Relaxed structures: Fm-3m GeTe(100) on F-43m GaAs(100)

2 cells of GeTe(100) on 2 of GaAs(100), with [010] along [001]; the film is strained by −5.0% and −5.0% in the plane and −0.4% along its normal. The learned potential PET-MAD placed the film on the substrate, for up to three pairs of terminations. DFT then relaxed up to 6 Å on each side of the interface, with the rest of the substrate held and the rest of the film rigid, and the same atoms of each slab alone.

The interface (16 As, 16 Ga, 16 Ge and 16 Te atoms), relaxed in r2SCAN+rVV10:
64
Lattice="3.9949 3.9949 0 -3.9949 3.9949 0 0 0 57.6" pbc="T T F"
Ga -3.994 3.994 6.575
As -0.006 2.286 6.67
As -0.003 5.702 6.67
Ga 1.994 1.995 8.177
Ga 1.993 5.991 8.177
As -2 3.992 9.625
As 1.999 3.991 9.624
Ga 0 0 11.032
Ga 0 3.995 11.032
As 0 1.998 12.445
As 0 5.992 12.445
Ga -1.998 1.998 13.857
Ga 1.998 1.998 13.857
As -1.998 3.995 15.27
As 1.997 3.995 15.27
Ga 0 0 16.682
Ga 0 3.995 16.682
As 0 1.998 18.095
As 0 5.992 18.095
Ga -1.998 1.998 19.507
Ga 1.998 1.998 19.507
As -1.998 3.995 20.919
As 1.997 3.995 20.919
Ga -0.001 0.007 22.344
Ga -0.002 3.998 22.321
As 0 2.021 23.744
As 0 5.981 23.741
Ga -2.001 2.039 25.158
Ga -1.994 5.976 25.157
As -2.275 4.012 26.599
As 2.067 4.01 26.594
Ga -0.113 3.889 27.594
Ge 3.701 3.937 28.695
Ge -0.076 3.713 30.042
Te -1.995 5.874 30.093
Te 1.929 5.868 30.115
Ge 2.022 5.865 32.811
Ge -1.926 5.963 32.79
Te 0.009 3.938 33.226
Te 0.04 7.938 33.272
Ge 0.015 3.967 36.151
Te -1.982 5.965 36.151
Te 2.013 5.965 36.151
Ge 0.015 7.962 36.151
Te 0.015 3.967 39.11
Ge -1.982 5.965 39.11
Ge 2.013 5.965 39.11
Te 0.015 7.962 39.11
Ge 0.015 3.967 42.069
Te -1.982 5.965 42.069
Te 2.013 5.965 42.069
Ge 0.015 7.962 42.069
Te 0.015 3.967 45.028
Ge -1.982 5.965 45.028
Ge 2.013 5.965 45.028
Te 0.015 7.962 45.028
Te -1.957 5.939 48
Te 2.038 5.939 48
Ge 0.003 3.968 48.176
Ge 0.003 7.963 48.176
Ge 1.959 2.017 50.783
Ge 1.959 6.012 50.783
Te -3.943 3.95 51.063
Te 0.052 3.95 51.063

The strained slab of Fm-3m GeTe(100) alone (16 Ge and 16 Te atoms), relaxed in r2SCAN+rVV10:
32
Lattice="3.9949 3.9949 0 -3.9949 3.9949 0 0 0 34.56" pbc="T T F"
Te -1.981 1.98 6.796
Te -1.982 5.974 6.796
Ge -0.038 3.981 7.114
Ge 3.957 3.98 7.114
Ge 1.968 1.989 9.689
Ge 1.968 5.984 9.689
Te 0.002 3.984 9.857
Te 0.002 7.979 9.857
Te -1.98 1.982 12.841
Ge -3.978 3.979 12.841
Ge 0.017 3.979 12.841
Te -1.98 5.977 12.841
Ge -1.98 1.982 15.8
Te -3.978 3.979 15.8
Te 0.017 3.979 15.8
Ge -1.98 5.977 15.8
Te -1.98 1.982 18.759
Ge -3.978 3.979 18.759
Ge 0.017 3.979 18.759
Te -1.98 5.977 18.759
Ge -1.98 1.982 21.718
Te -3.978 3.979 21.718
Te 0.017 3.979 21.718
Ge -1.98 5.977 21.718
Te -1.955 1.956 24.691
Te -1.955 5.951 24.691
Ge 0.005 3.98 24.866
Ge 0.005 7.975 24.866
Ge 1.961 2.029 27.473
Ge 1.961 6.024 27.473
Te -3.941 3.962 27.753
Te 0.054 3.962 27.753
